Relaxed structures: P-3m1 CaMg2Sb2(0001) on P-4m2 Si3Ge(110) [diamond structure (100)]

5 cells of CaMg2Sb2(0001) on 3 of Si3Ge(110), with [1-100] along [1-1-1]; the film is strained by +0.0% and −3.8% in the plane and +1.3% along its normal. The learned potential PET-MAD placed the film on the substrate, for up to three pairs of terminations. DFT then relaxed up to 6 Å on each side of the interface, with the rest of the substrate held and the rest of the film rigid, and the same atoms of each slab alone.

The interface (15 Ca, 27 Ge, 12 H, 30 Mg, 30 Sb and 81 Si atoms), relaxed in r2SCAN+rVV10:
195
Lattice="5.4703 5.496 0 -10.9406 5.496 0 0 0 60.48" pbc="T T F"
H -0.571 2.248 6.603
H -7.76 6.045 6.609
H -2.29 6.045 6.609
H 3.181 6.045 6.609
H -6.041 7.744 6.603
H -0.571 7.744 6.603
Si -1.432 1.404 7.476
Si -6.902 6.9 7.476
Si -1.432 6.9 7.476
H -4.695 4.768 7.855
H 0.775 4.768 7.855
H -4.695 10.264 7.855
H -3.507 3.562 7.989
H 1.963 3.562 7.989
H -3.507 9.058 7.989
Ge -0.071 0.074 8.838
Ge -5.541 5.57 8.838
Ge -0.071 5.57 8.838
Si -2.695 2.713 8.895
Si -8.165 8.209 8.895
Si -2.695 8.209 8.895
Si 1.348 1.402 10.21
Si -6.815 4.102 10.21
Si -1.345 4.102 10.21
Si -4.122 6.898 10.21
Si 1.348 6.898 10.21
Si -6.815 9.598 10.21
Si -5.463 2.755 11.59
Si 0.007 2.755 11.59
Ge -8.211 5.493 11.574
Ge -2.741 5.493 11.574
Ge 2.729 5.493 11.574
Si -5.463 8.251 11.59
Si -1.372 1.408 12.945
Si -6.842 6.904 12.945
Si -1.372 6.904 12.945
Si -4.097 4.09 12.954
Si 1.374 4.09 12.954
Si -4.097 9.586 12.954
Ge 0 0 14.318
Si -2.735 2.748 14.318
Si 2.735 2.748 14.318
Ge -5.47 5.496 14.318
Ge 0 5.496 14.318
Si -2.735 8.244 14.318
Si 1.368 1.401 15.686
Si -6.838 4.095 15.686
Si -1.368 4.095 15.686
Si -4.103 6.897 15.686
Si 1.368 6.897 15.686
Si -6.838 9.591 15.686
Si -5.47 2.748 17.053
Si 0 2.748 17.053
Ge -8.205 5.496 17.053
Ge -2.735 5.496 17.053
Ge 2.735 5.496 17.053
Si -5.47 8.244 17.053
Si -1.368 1.401 18.421
Si -4.103 4.095 18.421
Si 1.368 4.095 18.421
Si -6.838 6.897 18.421
Si -1.368 6.897 18.421
Si -4.103 9.591 18.421
Ge 0 0 19.788
Si -2.735 2.748 19.788
Si 2.735 2.748 19.788
Ge -5.47 5.496 19.788
Ge 0 5.496 19.788
Si -2.735 8.244 19.788
Si 1.368 1.401 21.156
Si -6.838 4.095 21.156
Si -1.368 4.095 21.156
Si -4.103 6.897 21.156
Si 1.368 6.897 21.156
Si -6.838 9.591 21.156
Si -5.47 2.748 22.523
Si 0 2.748 22.523
Ge -8.205 5.496 22.523
Ge -2.735 5.496 22.523
Ge 2.735 5.496 22.523
Si -5.47 8.244 22.523
Si -1.368 1.401 23.891
Si -4.103 4.095 23.891
Si 1.368 4.095 23.891
Si -6.838 6.897 23.891
Si -1.368 6.897 23.891
Si -4.103 9.591 23.891
Ge 0 0 25.259
Si -2.735 2.748 25.259
Si 2.735 2.748 25.259
Ge -5.47 5.496 25.259
Ge 0 5.496 25.259
Si -2.735 8.244 25.259
Si -1.335 4.058 26.645
Si -4.059 6.86 26.599
Si 1.348 6.916 26.594
Si -6.846 9.585 26.631
Si 1.389 1.403 26.671
Si -6.88 4.116 26.656
Si -5.44 8.199 27.926
Ge -2.714 5.443 27.982
Ge 2.683 5.505 27.962
Si -0.04 8.216 27.957
Si 0.027 2.719 28.082
Ge -8.192 5.544 28.115
Si -4.142 4.063 29.289
Si -4.093 9.485 29.349
Si -1.452 1.387 29.389
Si 1.327 4.177 29.444
Si -1.345 6.83 29.353
Si -6.63 6.862 29.458
Si -7.729 8.699 30.529
Ge 4.962 4.99 30.56
Si -2.968 2.596 30.7
Si -2.662 8.216 30.693
Ge -5.107 5.564 30.879
Ge 0.106 5.654 30.97
Si -1.783 4.302 31.667
Si -6.892 4.292 31.858
Mg -4.025 9.944 32.543
Si 4.005 4.089 32.626
Mg -7.535 6.732 32.657
Mg -3.325 6.702 32.729
Mg 1.102 7.467 32.793
Mg 0.516 3.749 33.276
Sb 1.107 1.207 34.234
Sb -2.227 4.378 34.184
Sb 2.535 5.456 34.217
Sb -5.464 7.983 34.158
Sb -1.072 8.719 34.191
Ca -4.757 5.123 36.021
Ca -0.317 6.251 36.018
Ca -1.316 1.851 36.095
Ca -7.963 8.442 36.127
Ca -3.549 9.681 36.084
Sb -3.928 2.608 37.896
Sb 0.444 3.73 37.943
Sb -2.846 7.007 37.884
Sb -7.194 5.916 37.962
Sb -6.11 10.306 37.969
Mg -6.455 3.379 38.892
Mg -2.079 4.479 38.892
Mg 2.297 5.578 38.892
Mg -9.738 6.677 38.892
Mg -5.361 7.776 38.892
Mg -3.934 2.601 40.848
Mg 0.442 3.7 40.848
Mg -7.216 5.898 40.848
Mg -2.84 6.997 40.848
Mg -6.122 10.295 40.848
Sb -6.47 3.359 41.81
Sb -2.093 4.459 41.81
Sb 2.283 5.558 41.81
Sb -9.752 6.657 41.81
Sb -5.375 7.756 41.81
Ca -1.366 1.89 43.687
Ca -4.648 5.188 43.687
Ca -0.272 6.287 43.687
Ca -7.93 8.485 43.687
Ca -3.554 9.584 43.687
Sb -3.921 2.622 45.565
Sb 0.456 3.721 45.565
Sb -7.203 5.919 45.565
Sb -2.827 7.019 45.565
Sb -6.109 10.316 45.565
Mg -6.455 3.379 46.527
Mg -2.079 4.479 46.527
Mg 2.297 5.578 46.527
Mg -9.738 6.677 46.527
Mg -5.361 7.776 46.527
Mg -3.934 2.601 48.483
Mg 0.442 3.7 48.483
Mg -7.216 5.898 48.483
Mg -2.84 6.997 48.483
Mg -6.122 10.295 48.483
Sb -6.47 3.359 49.444
Sb -2.093 4.459 49.444
Sb 2.283 5.558 49.444
Sb -9.752 6.657 49.444
Sb -5.375 7.756 49.444
Ca -1.355 1.899 51.298
Ca -4.637 5.197 51.298
Ca -0.261 6.296 51.298
Ca -7.92 8.495 51.298
Ca -3.543 9.594 51.298
Sb -3.917 2.626 53.27
Sb 0.46 3.725 53.27
Sb -7.199 5.924 53.27
Sb -2.823 7.023 53.27
Sb -6.105 10.32 53.27
Mg -6.449 3.39 53.93
Mg -2.073 4.489 53.93
Mg 2.304 5.589 53.93
Mg -9.731 6.688 53.93
Mg -5.355 7.787 53.93

The strained slab of P-3m1 CaMg2Sb2(0001) alone (15 Ca, 30 Mg and 30 Sb atoms), relaxed in r2SCAN+rVV10:
75
Lattice="5.4703 5.496 0 -10.9406 5.496 0 0 0 33.6" pbc="T T F"
Mg -3.938 2.541 6.559
Mg 0.438 3.641 6.559
Mg -7.221 5.839 6.559
Mg -2.844 6.938 6.559
Mg -6.127 10.236 6.559
Sb -6.467 3.303 7.225
Sb -2.091 4.402 7.225
Sb 2.285 5.501 7.225
Sb -9.749 6.601 7.225
Sb -5.373 7.7 7.225
Ca -1.365 1.826 9.192
Ca -4.647 5.123 9.192
Ca -0.271 6.223 9.192
Ca -7.929 8.421 9.192
Ca -3.553 9.52 9.192
Sb -3.914 2.565 11.048
Sb 0.462 3.664 11.048
Sb -7.196 5.862 11.048
Sb -2.82 6.962 11.048
Sb -6.102 10.259 11.048
Mg -6.445 3.327 12.003
Mg -2.069 4.426 12.003
Mg 2.307 5.525 12.003
Mg -9.728 6.625 12.003
Mg -5.351 7.724 12.003
Mg -3.924 2.548 13.959
Mg 0.452 3.647 13.959
Mg -7.206 5.846 13.959
Mg -2.83 6.945 13.959
Mg -6.112 10.242 13.959
Sb -6.46 3.307 14.921
Sb -2.083 4.406 14.921
Sb 2.293 5.505 14.921
Sb -9.742 6.604 14.921
Sb -5.365 7.704 14.921
Ca -1.356 1.837 16.798
Ca -4.638 5.135 16.798
Ca -0.262 6.234 16.798
Ca -7.92 8.433 16.798
Ca -3.544 9.532 16.798
Sb -3.911 2.569 18.675
Sb 0.466 3.668 18.675
Sb -7.193 5.867 18.675
Sb -2.817 6.966 18.675
Sb -6.099 10.264 18.675
Mg -6.445 3.327 19.637
Mg -2.069 4.426 19.637
Mg 2.307 5.525 19.637
Mg -9.728 6.625 19.637
Mg -5.351 7.724 19.637
Mg -3.924 2.548 21.594
Mg 0.452 3.647 21.594
Mg -7.206 5.846 21.594
Mg -2.83 6.945 21.594
Mg -6.112 10.242 21.594
Sb -6.46 3.307 22.555
Sb -2.083 4.406 22.555
Sb 2.293 5.505 22.555
Sb -9.742 6.604 22.555
Sb -5.365 7.704 22.555
Ca -1.345 1.847 24.408
Ca -4.627 5.144 24.408
Ca -0.251 6.244 24.408
Ca -7.91 8.442 24.408
Ca -3.533 9.541 24.408
Sb -3.907 2.574 26.38
Sb 0.47 3.673 26.38
Sb -7.189 5.871 26.38
Sb -2.813 6.97 26.38
Sb -6.095 10.268 26.38
Mg -6.439 3.338 27.041
Mg -2.063 4.437 27.041
Mg 2.314 5.536 27.041
Mg -9.721 6.635 27.041
Mg -5.345 7.734 27.041
